Relaxed structures: Fm-3m Rh(111) on Fm-3m NbC(100)

5 cells of Rh(111) on 3 of NbC(100), with [1-21] along [001]; the film is strained by +0.1% and −3.7% in the plane and +1.2% along its normal. The learned potential PET-MAD placed the film on the substrate, for up to three pairs of terminations. DFT then relaxed up to 6 Å on each side of the interface, with the rest of the substrate held and the rest of the film rigid, and the same atoms of each slab alone.

The interface (C18Nb18Rh30), relaxed in r2SCAN+rVV10:
66
Lattice="3.1643 3.1643 0 -6.3287 3.1643 0 0 0 38.4" pbc="T T F"
C -6.325 3.164 6.959
C -3.161 3.164 6.959
C 0.004 3.164 6.959
Nb -1.579 1.585 7.176
Nb -4.743 4.749 7.176
Nb -1.579 4.749 7.176
C -1.58 1.581 9.241
C -4.745 4.746 9.241
C -1.58 4.746 9.241
Nb -6.327 3.164 9.296
Nb -3.162 3.164 9.296
Nb 0.002 3.164 9.296
C 0 0 11.493
Nb -1.582 1.582 11.493
Nb 1.582 1.582 11.493
C -3.164 3.164 11.493
C 0 3.164 11.493
Nb -1.582 4.747 11.493
C -1.583 1.582 13.73
C 1.579 1.584 13.736
C -1.581 4.745 13.737
Nb -6.324 3.163 13.764
Nb -3.168 3.169 13.764
Nb 0.001 3.164 13.754
Nb -1.578 1.587 15.954
C -3.166 3.163 16.005
C -0.001 3.163 15.976
C 3.162 3.164 16.005
Nb -4.734 4.739 15.961
Nb -1.592 4.76 15.96
Nb -0.017 3.152 18.125
C -1.578 1.59 18.212
Nb -3.173 3.135 18.178
Nb 3.131 3.158 18.18
C 1.551 1.587 18.317
C -1.578 4.72 18.318
Rh -1.341 1.826 20.255
Rh 1.277 2.4 20.32
Rh -0.764 4.447 20.324
Rh -5.739 3.114 20.69
Rh -3.214 3.757 20.693
Rh -0.252 2.916 22.644
Rh -2.777 2.266 22.72
Rh 2.265 3.554 22.719
Rh -4.684 4.196 22.818
Rh -2.134 4.811 22.818
Rh 0.177 1.466 24.945
Rh -1.704 3.346 24.942
Rh 0.819 3.986 24.91
Rh -4.234 2.721 24.97
Rh -3.611 5.262 24.971
Rh -1.279 1.893 27.164
Rh 1.253 2.526 27.164
Rh -5.709 3.159 27.164
Rh -3.177 3.792 27.164
Rh -0.646 4.425 27.164
Rh -2.746 2.321 29.347
Rh -0.215 2.954 29.347
Rh 2.317 3.587 29.347
Rh -4.645 4.22 29.347
Rh -2.113 4.853 29.347
Rh 0.219 1.491 31.517
Rh -4.212 2.756 31.517
Rh -1.68 3.389 31.517
Rh 0.851 4.022 31.517
Rh -3.579 5.288 31.517

The strained slab of Fm-3m Rh(111) alone (Rh30), relaxed in r2SCAN+rVV10:
30
Lattice="3.1643 3.1643 0 -6.3287 3.1643 0 0 0 24" pbc="T T F"
Rh -1.259 1.901 6.537
Rh 1.273 2.534 6.537
Rh -5.689 3.166 6.537
Rh -3.157 3.799 6.537
Rh -0.626 4.432 6.537
Rh -0.824 0.439 8.706
Rh -2.723 2.337 8.706
Rh -0.191 2.97 8.706
Rh -4.622 4.236 8.706
Rh -2.09 4.869 8.706
Rh 0.244 1.511 10.891
Rh -4.186 2.776 10.891
Rh -1.654 3.409 10.891
Rh 0.877 4.042 10.891
Rh -3.553 5.308 10.891
Rh -1.216 1.951 13.109
Rh 1.315 2.584 13.109
Rh -5.646 3.217 13.109
Rh -3.115 3.85 13.109
Rh -0.583 4.483 13.109
Rh -0.785 0.48 15.293
Rh -2.683 2.379 15.293
Rh -0.152 3.012 15.293
Rh -4.582 4.278 15.293
Rh -2.05 4.91 15.293
Rh 0.282 1.548 17.462
Rh -4.149 2.814 17.462
Rh -1.617 3.447 17.462
Rh 0.914 4.08 17.462
Rh -3.516 5.346 17.462
